Relaxed structures from a DFT study of interstitial N in Si3N4 (P63/m)

They can include metastable forms and reference structures, such as a clean host or a free molecule. Learned potentials proposed many of the starting structures, and made any amorphous part.

A periodic cell (N97Si72, net moment 1 μB), relaxed in HSE06:
169
Lattice="0 -13.173 0 11.4082 -6.5865 0 -3.8027 6.5865 11.6245" pbc="T T T"
Si 5.415 -14.679 0.73
Si 9.991 -14.374 0.728
Si 2.476 -14.282 0.743
N 5.225 -12.959 0.725
N 8.914 -11.301 0.749
N 1.371 -11.211 0.729
Si -0.223 -10.519 0.729
Si 7.391 -10.498 0.731
N -0.009 -8.803 0.726
N 4.818 -8.757 0.727
N 7.613 -8.776 0.718
Si 1.602 -8.186 0.744
Si 9.163 -8.014 0.743
Si 6.222 -7.74 0.727
N 5.178 -4.616 0.737
Si 3.61 -3.891 0.741
N 3.823 -2.181 0.728
N 1.033 -2.058 0.745
N 8.613 -15.413 0.755
N 1.576 -6.461 0.765
N 8.917 -6.315 0.767
N 0.011 -4.401 2.112
N 10.382 -17.589 2.19
Si 7.8 -15.854 2.207
N 6.23 -15.131 2.189
N 2.44 -13.354 2.198
N 10.018 -13.404 2.175
Si 5.188 -12.016 2.18
Si 9.815 -11.68 2.165
Si 2.218 -11.638 2.187
N 3.812 -10.979 2.175
N 6.57 -10.974 2.185
Si 4.027 -9.271 2.186
N 2.421 -8.627 2.203
N 10.031 -8.536 2.16
N 6.186 -6.796 2.183
Si 1.406 -5.444 2.17
Si 8.956 -5.401 2.214
Si 6.001 -5.073 2.195
N 2.782 -4.385 2.18
N 7.575 -4.381 2.237
Si 0.208 -2.668 2.152
N 8.623 -15.351 3.65
Si 5.394 -14.688 3.641
Si 10.03 -14.338 3.634
N 5.22 -12.966 3.63
N 1.369 -11.209 3.636
N 8.989 -11.209 3.621
Si -0.213 -10.503 3.638
Si 7.401 -10.497 3.627
N 0.002 -8.789 3.641
N 4.825 -8.759 3.636
N 7.612 -8.781 3.628
Si 1.594 -8.12 3.637
Si 9.201 -8.101 3.627
Si 6.229 -7.742 3.636
N 1.425 -6.387 3.627
N 9.006 -6.377 3.648
N 5.167 -4.622 3.646
Si 3.59 -3.904 3.641
N 1.018 -2.175 3.613
N 3.804 -2.191 3.64
Si 2.424 -1.151 3.633
Si 5.184 -12.015 5.075
Si 2.208 -11.654 5.085
N 3.801 -10.977 5.073
N 6.59 -10.998 5.078
Si 4.014 -9.262 5.083
N 2.428 -8.56 5.091
N -1.407 -6.795 5.081
N 6.203 -6.794 5.089
Si 1.387 -5.433 5.079
Si 8.984 -5.435 5.103
Si -1.588 -5.071 5.075
Si 6.012 -5.069 5.097
N 0.004 -4.394 5.064
N 2.784 -4.405 5.089
N 7.604 -4.392 5.12
Si 0.215 -2.677 5.07
Si 7.818 -2.675 5.105
N -1.369 -1.971 5.073
N 6.232 -1.97 5.093
N 2.391 -0.206 5.087
N -1.027 2.178 5.09
N 5.204 -12.962 6.526
N 1.36 -11.208 6.533
N 8.982 -11.208 6.527
Si -0.216 -10.491 6.536
Si 7.398 -10.503 6.53
N -0.001 -8.778 6.537
N 4.823 -8.762 6.532
N 7.61 -8.789 6.527
Si 1.59 -8.102 6.536
Si 9.203 -8.121 6.53
Si -1.38 -7.737 6.537
Si 6.232 -7.75 6.538
N 1.418 -6.378 6.532
Si 3.596 -3.91 6.543
N 1.022 -2.178 6.525
N 3.808 -2.193 6.542
Si 5.396 -1.513 6.543
Si 2.423 -1.157 6.536
N 8.621 -15.345 6.56
N 9.029 -6.389 6.552
N 5.181 -4.624 6.552
N 3.772 -10.967 7.942
Si 5.154 -11.986 7.96
N 6.583 -11.003 7.978
Si 3.998 -9.266 7.972
N 2.427 -8.543 7.987
N -1.363 -6.768 7.973
N 6.218 -6.817 7.998
Si 1.386 -5.43 7.984
Si -1.583 -5.052 7.98
Si 6.011 -5.094 8.007
N 0.01 -4.393 7.986
N 2.767 -4.387 7.985
Si 0.225 -2.685 7.978
Si 7.812 -2.667 8.021
N -1.38 -2.04 7.966
N 6.226 -1.95 8.011
N 2.381 -0.21 7.988
Si -2.399 1.142 8.007
Si 2.198 1.514 7.982
N -1.024 2.203 7.997
N 7.615 -4.401 8.062
Si 7.383 -10.519 9.44
N 0.02 -8.768 9.446
N 4.811 -8.826 9.423
N 7.597 -8.803 9.444
Si 1.612 -8.092 9.445
Si 6.189 -7.788 9.445
Si -1.328 -7.696 9.428
N 1.422 -6.372 9.442
N 5.111 -4.715 9.423
N -2.43 -4.624 9.438
Si 3.588 -3.911 9.439
N 1.015 -2.172 9.438
Si -2.2 -1.6 9.425
Si 5.36 -1.428 9.428
Si 2.418 -1.154 9.444
N -2.226 0.125 9.411
N 5.114 0.272 9.405
N 1.374 1.97 9.44
Si -0.193 2.696 9.435
N -2.77 4.53 9.427
N 3.81 -2.19 9.452
Si 5.151 -12.006 10.898
N 3.776 -10.969 10.901
N 6.582 -11.027 10.896
Si 4.009 -9.266 10.901
N 2.44 -8.538 10.9
N 5.996 -6.911 10.899
N -1.374 -6.771 10.898
Si 1.39 -5.426 10.896
Si 5.925 -5.157 10.898
Si -1.587 -5.049 10.896
N 7.661 -4.964 10.899
N 0.008 -4.394 10.895
N 2.771 -4.383 10.897
N 7.12 -3.777 10.899
Si 0.224 -2.685 10.895
Si 7.786 -2.235 10.898
N -1.384 -2.037 10.897
N 6.234 -1.551 10.898
N 2.377 -0.205 10.898
Si -2.174 0.97 10.9
Si 2.201 1.519 10.9
N -0.98 2.186 10.9

A periodic cell (N97Si72, charge +2, net moment 1 μB), relaxed in HSE06:
169
Lattice="0 -13.173 0 11.4082 -6.5865 0 -3.8027 6.5865 11.6245" pbc="T T T"
N 8.654 -15.357 0.727
N 4.502 -15.257 0.728
Si 6.005 -14.367 0.727
Si 10.053 -14.323 0.728
N 5.358 -12.83 0.726
N 1.367 -11.212 0.727
N 8.942 -11.228 0.728
Si -0.221 -10.499 0.728
Si 7.382 -10.474 0.727
N 0.007 -8.789 0.729
N 7.595 -8.769 0.723
N 4.815 -8.745 0.724
Si 1.592 -8.118 0.727
Si 9.18 -8.108 0.726
Si 6.221 -7.737 0.723
N 1.379 -6.389 0.726
N 9.025 -6.386 0.727
N 5.159 -4.663 0.723
Si 3.5 -4.349 0.724
N 3.394 -2.411 0.725
N 0.839 -2.146 0.727
Si 2.05 -1.001 0.727
N 10.382 -17.581 2.181
Si 7.924 -15.886 2.216
N 6.421 -15.005 2.233
N 2.356 -13.369 2.175
N 9.999 -13.388 2.188
Si 5.199 -11.94 2.217
Si 9.773 -11.669 2.187
Si 2.208 -11.614 2.189
N 3.796 -10.959 2.172
N 6.589 -10.941 2.201
Si 4.013 -9.236 2.179
N 9.983 -8.569 2.197
N 2.427 -8.548 2.181
N 6.195 -6.794 2.18
Si 1.292 -5.482 2.207
Si 8.996 -5.448 2.181
Si 6.033 -5.083 2.195
N 2.757 -4.525 2.219
N -0.041 -4.404 2.181
N 7.61 -4.398 2.17
Si 0.132 -2.697 2.212
N 3.826 -2.201 3.525
Si 5.423 -14.657 3.635
N 5.195 -12.944 3.627
N 1.371 -11.2 3.634
N 8.965 -11.211 3.645
Si -0.218 -10.5 3.64
N 0.013 -8.793 3.639
N 4.815 -8.753 3.632
Si 1.595 -8.122 3.645
Si 6.217 -7.737 3.641
N 9.014 -6.376 3.637
N 5.193 -4.6 3.625
Si 3.602 -3.927 3.638
N 1.019 -2.197 3.618
Si 2.418 -1.171 3.629
N 8.695 -15.393 3.668
Si 10.059 -14.328 3.654
Si 7.396 -10.477 3.658
N 7.595 -8.768 3.658
Si 9.178 -8.099 3.652
N 1.363 -6.405 3.654
Si 5.181 -12.007 5.098
Si 2.211 -11.655 5.083
N 3.799 -10.975 5.082
N 6.581 -10.991 5.096
Si 4.015 -9.26 5.086
N 2.431 -8.558 5.094
N -1.399 -6.793 5.1
N 6.191 -6.783 5.085
Si 1.372 -5.435 5.093
Si 8.988 -5.43 5.089
Si -1.594 -5.069 5.095
Si 6.02 -5.062 5.093
N -0.002 -4.39 5.086
N 2.783 -4.412 5.074
N 7.607 -4.387 5.087
Si 0.208 -2.676 5.091
Si 7.833 -2.677 5.099
N -1.373 -1.968 5.087
N 6.245 -1.957 5.076
N 2.399 -0.214 5.067
N -1.016 2.172 5.092
N 5.206 -12.968 6.537
N 1.376 -11.206 6.534
N 8.978 -11.211 6.546
Si -0.208 -10.502 6.539
Si 7.396 -10.497 6.546
N 4.826 -8.761 6.53
N 7.608 -8.781 6.545
Si 1.598 -8.106 6.544
Si 9.198 -8.106 6.54
Si 6.228 -7.739 6.535
N 1.411 -6.381 6.543
N 9.014 -6.381 6.536
N 5.177 -4.609 6.535
Si 3.592 -3.909 6.53
N 1.025 -2.177 6.534
N 3.807 -2.194 6.501
Si 5.399 -1.517 6.531
Si 2.424 -1.155 6.53
N 8.631 -15.347 6.551
N 0.007 -8.785 6.57
Si -1.374 -7.743 6.551
Si 5.185 -12.017 7.988
N 3.804 -10.976 7.989
N 6.589 -11.005 7.993
Si 4.031 -9.265 7.979
N 2.441 -8.547 8.002
N -1.398 -6.802 8.013
N 6.199 -6.788 7.986
Si 1.378 -5.42 7.981
Si -1.592 -5.069 7.994
Si 6.01 -5.066 7.987
N -0.003 -4.389 7.993
N 2.778 -4.401 7.979
N 7.602 -4.388 7.994
Si 0.212 -2.673 7.985
Si 7.813 -2.676 7.99
N -1.369 -1.97 7.987
N 6.231 -1.967 7.986
N 2.39 -0.201 7.98
Si -2.432 1.152 7.982
Si 2.218 1.521 7.979
N -1.019 2.175 7.997
Si 7.387 -10.5 9.441
N 4.891 -8.807 9.412
N 7.618 -8.792 9.449
Si 1.621 -8.071 9.442
Si 6.255 -7.741 9.428
N -2.431 -4.613 9.445
N 5.162 -4.621 9.436
Si 3.594 -3.889 9.419
N 1.013 -2.168 9.44
N 3.793 -2.181 9.408
Si -2.208 -1.535 9.433
Si 5.375 -1.512 9.423
Si 2.414 -1.152 9.428
N -2.441 0.182 9.422
N 5.21 0.209 9.441
N 1.39 1.983 9.446
Si -0.2 2.658 9.434
Si -1.384 -7.758 9.451
N 1.395 -6.357 9.45
N -2.785 4.392 9.462
N 0.024 -8.788 9.552
N 2.617 -8.42 10.846
Si 5.193 -12.035 10.896
N 3.807 -10.986 10.907
N 6.58 -10.996 10.9
Si 4.121 -9.3 10.863
N -1.446 -6.782 10.904
N 6.195 -6.801 10.894
Si 1.396 -5.353 10.861
Si 5.97 -5.082 10.894
Si -1.595 -5.027 10.889
N -0.006 -4.372 10.903
N 2.786 -4.353 10.876
N 7.564 -4.404 10.898
Si 7.737 -2.697 10.867
Si 0.21 -2.649 10.894
N -1.375 -1.96 10.897
N 6.179 -1.982 10.879
N 2.393 -0.208 10.889
Si -2.511 1.105 10.868
Si 2.23 1.503 10.877
N -1.046 2.061 10.854

A periodic cell (N97Si72, charge -3), relaxed in HSE06:
169
Lattice="0 -13.173 0 11.4082 -6.5865 0 -3.8027 6.5865 11.6245" pbc="T T T"
N 8.621 -15.359 0.732
Si 5.392 -14.684 0.721
Si 10.021 -14.334 0.721
N 5.204 -12.96 0.732
N 8.991 -11.199 0.732
N 1.4 -11.14 0.732
Si -0.214 -10.493 0.691
Si 7.403 -10.5 0.721
N 4.829 -8.744 0.737
Si 1.587 -8.125 0.719
Si 9.195 -8.111 0.69
Si 6.243 -7.736 0.719
N 1.42 -6.396 0.737
N 8.948 -6.39 0.732
N 5.158 -4.618 0.737
Si 3.578 -3.898 0.719
N 1.06 -2.228 0.732
Si 2.427 -1.154 0.691
N -0.01 -8.783 0.753
N 7.612 -8.79 0.753
N 3.807 -2.186 0.753
N 10.394 -17.597 2.165
Si 7.813 -15.849 2.177
N 6.232 -15.137 2.185
N 2.38 -13.375 2.165
N 9.993 -13.38 2.185
Si 5.184 -12.014 2.177
Si 9.819 -11.655 2.177
Si 2.208 -11.646 2.176
N 3.804 -10.973 2.189
N 6.591 -11.001 2.185
Si 4.016 -9.255 2.177
N 2.429 -8.556 2.187
N 10.043 -8.546 2.165
N 6.195 -6.79 2.187
Si 1.384 -5.437 2.177
Si 8.982 -5.438 2.176
Si 6.007 -5.067 2.177
N 0.003 -4.393 2.189
N 2.783 -4.412 2.187
N 7.602 -4.392 2.189
Si 0.218 -2.675 2.176
N 8.624 -15.35 3.631
Si 5.398 -14.693 3.641
Si 10.025 -14.324 3.641
N 5.21 -12.967 3.631
N 1.371 -11.201 3.631
N 8.981 -11.202 3.631
Si -0.217 -10.5 3.621
Si 7.393 -10.502 3.641
N -0.003 -8.782 3.633
N 4.824 -8.764 3.637
N 7.607 -8.785 3.632
Si 1.59 -8.108 3.635
Si 9.202 -8.111 3.621
Si 6.227 -7.741 3.635
N 1.406 -6.382 3.636
N 9.015 -6.384 3.631
N 5.178 -4.613 3.636
Si 3.591 -3.909 3.635
N 1.022 -2.173 3.631
N 3.804 -2.192 3.633
Si 2.423 -1.148 3.621
Si 5.178 -12.023 5.088
Si 2.203 -11.653 5.088
N 3.798 -10.977 5.076
N 6.592 -11.011 5.097
Si 4.01 -9.262 5.09
N 2.428 -8.551 5.087
N -1.424 -6.79 5.097
N 6.191 -6.794 5.087
Si 1.381 -5.428 5.09
Si 8.99 -5.438 5.088
Si -1.593 -5.059 5.088
Si 6.017 -5.069 5.09
N 0.002 -4.386 5.076
N 2.789 -4.414 5.087
N 7.608 -4.395 5.076
Si 0.215 -2.668 5.088
Si 7.823 -2.676 5.088
N -1.372 -1.971 5.074
N 6.24 -1.958 5.097
N 2.393 -0.203 5.075
N -1.021 2.174 5.075
N 8.665 -15.402 6.531
N 5.145 -12.976 6.53
N 1.355 -11.204 6.528
N 9.006 -11.14 6.53
Si -0.226 -10.485 6.543
N 0.003 -8.772 6.512
N 4.819 -8.773 6.536
N 7.595 -8.783 6.512
Si 9.193 -8.126 6.543
N 1.4 -6.373 6.536
N 9.026 -6.397 6.528
N 5.188 -4.613 6.536
Si 3.6 -3.913 6.55
N 1.027 -2.157 6.528
N 3.809 -2.203 6.512
Si 2.441 -1.149 6.543
Si 7.392 -10.494 6.572
Si 1.589 -8.098 6.55
Si -1.376 -7.741 6.573
Si 6.219 -7.747 6.55
Si 5.392 -1.524 6.573
Si 5.089 -11.983 7.962
N 6.566 -11.074 7.96
N 3.742 -10.937 7.967
Si 3.988 -9.226 8.004
N 2.426 -8.51 7.99
N 6.157 -6.816 7.99
N -1.465 -6.735 7.961
Si 1.424 -5.427 8.004
Si 5.996 -5.106 8.004
Si -1.514 -5.002 7.962
N 7.601 -4.463 7.967
N 0.065 -4.358 7.967
N 2.825 -4.433 7.99
Si 7.833 -2.773 7.962
Si 0.224 -2.632 7.999
N -1.373 -1.978 7.979
N 6.308 -1.949 7.96
N 2.399 -0.2 7.979
Si -2.392 1.123 7.999
Si 2.168 1.51 7.999
N -1.026 2.178 7.979
N 7.605 -13.172 9.444
Si 7.417 -11.444 9.444
N 0.009 -8.788 9.445
N 4.795 -8.754 9.446
N 7.606 -8.771 9.445
Si 1.503 -8.111 9.447
Si 6.272 -7.815 9.447
Si -2.212 -7.287 9.444
N 1.429 -6.361 9.446
N 5.184 -4.643 9.446
N -2.284 -4.546 9.444
Si 3.632 -3.833 9.447
N 3.793 -2.201 9.445
N 0.994 -2.112 9.445
Si -2.279 -1.574 9.444
Si 2.503 -1.186 9.444
Si 6.203 -1.027 9.444
N -2.327 0.196 9.444
N 5.079 0.295 9.444
N 1.333 1.918 9.444
Si -0.224 2.761 9.444
N -2.795 4.251 9.444
N 6.566 -11.074 10.927
N 3.743 -10.937 10.923
Si 3.987 -9.225 10.889
N 2.426 -8.51 10.904
N 6.157 -6.816 10.904
N -1.465 -6.735 10.927
Si 1.425 -5.427 10.889
Si 5.996 -5.107 10.889
Si -1.515 -5.002 10.927
N 7.601 -4.462 10.923
N 0.064 -4.359 10.923
N 2.825 -4.432 10.904
Si 0.224 -2.633 10.89
N -1.373 -1.977 10.908
N 6.308 -1.95 10.927
N 2.399 -0.2 10.908
Si -2.392 1.123 10.89
Si 5.09 1.19 10.926
Si 2.169 1.511 10.89
N -1.026 2.177 10.908
Si -3.575 3.813 10.926

A periodic cell (N97Si72, charge -2, net moment 1 μB), relaxed in HSE06:
169
Lattice="0 -13.173 0 11.4082 -6.5865 0 -3.8027 6.5865 11.6245" pbc="T T T"
N 9.408 -6.383 0.624
N 8.625 -15.292 0.738
Si 5.393 -14.685 0.728
Si 10.048 -14.313 0.735
N 5.196 -12.962 0.715
N 1.36 -11.203 0.724
N 8.973 -11.208 0.724
Si -0.24 -10.5 0.746
Si 7.386 -10.469 0.716
N 0.013 -8.773 0.733
N 4.876 -8.825 0.72
N 7.618 -8.774 0.708
Si 1.609 -8.111 0.732
Si 9.221 -8.098 0.7
N 1.425 -6.382 0.73
N 5.202 -4.579 0.717
Si 3.624 -3.916 0.731
N 1.004 -2.173 0.723
N 3.799 -2.188 0.727
Si 2.412 -1.157 0.727
Si 6.275 -7.618 0.831
N 7.273 -6.32 1.484
Si 8.792 -5.497 2.097
Si 6.097 -5.147 2.133
N 10.33 -17.572 2.17
Si 7.824 -15.751 2.217
N 6.235 -15.054 2.184
N 2.377 -13.384 2.178
N 10.024 -13.358 2.189
Si 5.172 -12.017 2.174
Si 2.194 -11.655 2.178
Si 9.812 -11.636 2.18
N 3.785 -10.993 2.173
N 6.585 -11.008 2.17
Si 4.04 -9.27 2.174
N 2.445 -8.56 2.187
N 10.005 -8.587 2.186
Si 1.395 -5.428 2.181
N 0.005 -4.39 2.18
N 2.796 -4.408 2.18
Si 0.19 -2.67 2.178
N 7.612 -4.221 2.313
N 5.486 -6.893 2.356
Si 5.384 -14.686 3.633
Si 10.055 -14.299 3.648
N 5.189 -12.96 3.637
N 1.35 -11.211 3.631
N 8.965 -11.185 3.635
Si -0.254 -10.505 3.597
Si 7.367 -10.472 3.622
N 0.005 -8.779 3.638
N 7.543 -8.745 3.621
Si 1.6 -8.117 3.634
Si 9.152 -8.085 3.621
N 1.416 -6.384 3.635
N 9.034 -6.37 3.64
N 5.223 -4.559 3.634
Si 3.634 -3.924 3.627
N 1.003 -2.172 3.627
N 3.794 -2.194 3.632
Si 2.411 -1.165 3.626
N 8.623 -15.246 3.672
N 4.811 -8.941 3.704
Si 6.076 -7.771 3.682
Si 5.172 -12.025 5.088
Si 2.174 -11.677 5.086
N 3.766 -11.028 5.136
N 6.58 -11.005 5.085
Si 3.981 -9.325 5.13
N 2.421 -8.569 5.102
N -1.376 -6.767 5.104
N 6.144 -6.793 5.12
Si 1.385 -5.427 5.081
Si 8.992 -5.425 5.069
Si 6.012 -5.052 5.074
Si -1.594 -5.049 5.083
N 0.001 -4.384 5.079
N 2.792 -4.415 5.08
N 7.613 -4.384 5.127
Si 0.191 -2.666 5.075
Si 7.818 -2.667 5.085
N -1.403 -1.981 5.076
N 6.228 -1.961 5.086
N 2.363 -0.224 5.082
N -1.025 2.198 5.088
N 8.624 -15.335 6.544
N 5.218 -12.974 6.54
N 1.361 -11.211 6.546
N 8.975 -11.198 6.539
Si -0.216 -10.492 6.537
Si 7.387 -10.493 6.53
N 7.595 -8.777 6.537
Si 1.591 -8.106 6.548
Si 9.188 -8.101 6.533
Si -1.379 -7.733 6.543
N 1.416 -6.381 6.536
N 9.024 -6.376 6.539
N 5.182 -4.604 6.545
Si 3.595 -3.915 6.534
N 1.005 -2.183 6.53
N 3.796 -2.197 6.533
Si 5.392 -1.527 6.535
Si 2.409 -1.164 6.536
N -0.001 -8.775 6.552
N 4.814 -8.788 6.564
Si 6.205 -7.744 6.554
Si 5.192 -12.021 7.988
N 3.804 -10.988 8.007
N 6.588 -10.985 7.985
Si 4.015 -9.272 8.02
N 2.431 -8.558 8
N -1.413 -6.791 7.999
N 6.185 -6.79 8.002
Si 1.383 -5.436 7.99
Si -1.595 -5.068 7.99
Si 6.014 -5.062 7.992
N -0.003 -4.404 7.975
N 2.785 -4.417 7.987
N 7.611 -4.394 8.004
Si 0.204 -2.689 7.984
Si 7.818 -2.677 7.99
N -1.376 -1.973 7.984
N 6.228 -1.986 7.982
N 2.378 -0.215 7.983
Si -2.412 1.158 7.991
Si 2.208 1.511 8.001
N -1.013 2.183 7.998
Si 7.407 -10.464 9.43
N 7.622 -8.754 9.427
Si -1.379 -7.744 9.449
N 1.41 -6.386 9.441
N -2.427 -4.609 9.437
N 5.177 -4.619 9.445
Si 3.59 -3.909 9.443
N 1.015 -2.217 9.427
N 3.793 -2.194 9.425
Si -2.19 -1.512 9.447
Si 5.391 -1.536 9.438
Si 2.392 -1.166 9.448
N -2.368 0.212 9.445
N 5.252 0.196 9.423
N -2.779 4.408 9.441
N 0.005 -8.78 9.451
N 4.825 -8.759 9.464
Si 1.6 -8.113 9.457
Si 6.227 -7.734 9.456
N 1.4 1.987 9.452
Si -0.189 2.671 9.453
Si 5.273 -12.022 10.875
N 3.852 -11.005 10.916
N 6.597 -10.912 10.864
Si 4.031 -9.28 10.929
N 2.44 -8.56 10.906
N -1.422 -6.792 10.897
N 6.217 -6.781 10.901
Si 1.375 -5.428 10.893
Si -1.602 -5.062 10.9
Si 6.018 -5.058 10.901
N -0.01 -4.401 10.881
N 2.786 -4.423 10.887
N 7.619 -4.402 10.9
Si 0.24 -2.683 10.916
Si 7.818 -2.688 10.89
N -1.356 -1.968 10.899
N 6.221 -2.043 10.866
N 2.294 -0.23 10.858
Si -2.403 1.154 10.903
Si 2.242 1.488 10.924
N -1.008 2.18 10.902

A periodic cell (N97Si72, charge -1), relaxed in HSE06:
169
Lattice="0 -13.173 0 11.4082 -6.5865 0 -3.8027 6.5865 11.6245" pbc="T T T"
N 8.299 -6.856 0.33
Si 9.072 -8.339 0.643
N 8.621 -15.339 0.73
Si 5.389 -14.707 0.722
Si 10.033 -14.328 0.725
N 5.168 -12.989 0.723
N 8.976 -11.269 0.722
N 1.351 -11.202 0.728
Si 7.341 -10.678 0.728
Si -0.232 -10.473 0.714
N 7.511 -9.019 0.746
N 0.015 -8.758 0.72
N 4.853 -8.755 0.726
Si 1.607 -8.102 0.726
Si 6.363 -7.714 0.708
N 1.426 -6.378 0.733
N 5.195 -4.606 0.735
Si 3.606 -3.919 0.732
N 1.014 -2.182 0.715
N 3.795 -2.201 0.726
Si 2.414 -1.156 0.723
N 9.466 -6.074 0.879
N 9.976 -8.584 2.133
N 10.415 -17.416 2.248
Si 7.813 -15.825 2.187
N 6.224 -15.13 2.184
N 2.382 -13.374 2.175
N 10.013 -13.384 2.186
Si 5.136 -12.056 2.19
Si 9.822 -11.664 2.18
Si 2.196 -11.643 2.178
N 6.581 -11.122 2.208
N 3.79 -10.978 2.178
Si 4.037 -9.255 2.157
N 2.441 -8.55 2.182
N 6.169 -6.797 2.2
Si 1.384 -5.419 2.176
Si 6.028 -5.076 2.187
N -0.003 -4.385 2.17
N 2.79 -4.41 2.181
N 7.606 -4.366 2.227
Si 0.177 -2.66 2.156
Si 9.061 -5.291 2.294
N 8.622 -15.323 3.644
Si 5.377 -14.704 3.639
Si 10.036 -14.316 3.645
N 1.385 -11.191 3.648
N 8.981 -11.206 3.628
Si 7.388 -10.51 3.619
N 4.825 -8.784 3.635
N 7.594 -8.785 3.62
Si 1.622 -8.079 3.635
Si 9.182 -8.089 3.599
Si 6.21 -7.745 3.629
N 1.426 -6.36 3.63
N 5.181 -4.61 3.639
Si 3.593 -3.918 3.635
N 0.99 -2.159 3.61
N 3.785 -2.202 3.632
Si 2.407 -1.154 3.624
N 5.161 -12.989 3.65
Si -0.17 -10.435 3.679
N 0.032 -8.731 3.685
N 9.037 -6.354 3.666
Si 5.182 -12.025 5.089
Si 2.216 -11.655 5.094
N 3.805 -10.983 5.096
N 6.588 -11.004 5.077
Si 4.021 -9.269 5.086
N 2.445 -8.545 5.089
N -1.409 -6.782 5.097
N 6.19 -6.791 5.086
Si 1.381 -5.422 5.085
Si 9.001 -5.419 5.117
Si -1.593 -5.059 5.083
Si 6.017 -5.065 5.088
N -0.002 -4.385 5.075
N 2.784 -4.407 5.089
N 7.612 -4.385 5.105
Si 0.197 -2.667 5.068
Si 7.814 -2.667 5.09
N -1.386 -1.963 5.063
N 6.222 -1.977 5.087
N 2.379 -0.209 5.082
N -1.009 2.203 5.109
N 8.621 -15.342 6.542
N 5.223 -12.969 6.539
N 1.384 -11.197 6.546
N 8.98 -11.195 6.533
Si 7.396 -10.486 6.523
N 4.828 -8.767 6.539
N 7.609 -8.772 6.518
Si 1.6 -8.104 6.538
Si 9.2 -8.104 6.526
Si -1.381 -7.739 6.544
Si 6.224 -7.739 6.535
N 1.412 -6.381 6.53
N 5.177 -4.615 6.54
Si 3.591 -3.912 6.543
N 1.012 -2.184 6.523
N 3.797 -2.195 6.54
Si 5.391 -1.521 6.544
Si 2.412 -1.159 6.533
Si -0.2 -10.49 6.56
N 0.006 -8.774 6.557
N 9.028 -6.377 6.555
Si 5.217 -12.015 7.993
N 3.817 -10.988 7.994
N 6.594 -10.965 7.969
Si 4.023 -9.271 7.994
N 2.436 -8.561 7.989
N -1.421 -6.793 7.994
N 6.194 -6.791 7.988
Si 1.376 -5.442 7.987
Si -1.6 -5.069 7.989
Si 6.012 -5.066 7.993
N -0.006 -4.408 7.973
N 2.783 -4.421 7.992
N 7.607 -4.393 7.998
Si 0.206 -2.696 7.978
Si 7.807 -2.674 7.993
N -1.369 -1.974 7.977
N 6.218 -1.986 7.989
N 2.376 -0.212 7.982
Si -2.416 1.158 8.005
Si 2.223 1.517 7.998
N -1.015 2.178 8.003
Si 7.394 -10.471 9.431
N 4.822 -8.765 9.445
N 7.623 -8.76 9.414
Si 1.593 -8.125 9.443
Si -1.382 -7.742 9.446
Si 6.228 -7.747 9.439
N 1.369 -6.407 9.426
N -2.432 -4.611 9.436
N 5.175 -4.625 9.445
N 1.018 -2.229 9.424
Si -2.194 -1.52 9.439
Si 2.383 -1.167 9.435
N -2.37 0.205 9.448
N 5.305 0.217 9.419
N 1.388 1.991 9.44
N -2.781 4.405 9.441
N -0.003 -8.787 9.451
Si 3.585 -3.921 9.454
N 3.787 -2.194 9.461
Si 5.388 -1.507 9.453
Si -0.202 2.672 9.453
N 3.805 -11.009 10.913
N 6.571 -10.909 10.858
Si 4.023 -9.296 10.901
N 2.435 -8.565 10.897
N -1.418 -6.79 10.896
N 6.204 -6.803 10.89
Si 1.334 -5.467 10.883
Si -1.611 -5.06 10.898
Si 6.023 -5.083 10.889
N 2.775 -4.524 10.869
N -0.016 -4.394 10.898
N 7.621 -4.418 10.897
Si 0.233 -2.67 10.914
Si 7.826 -2.704 10.886
N 6.228 -2.073 10.866
N -1.362 -1.968 10.895
N 2.222 -0.229 10.851
Si -2.402 1.143 10.903
Si 5.203 1.11 10.947
Si 2.21 1.494 10.895
N -1.005 2.169 10.904
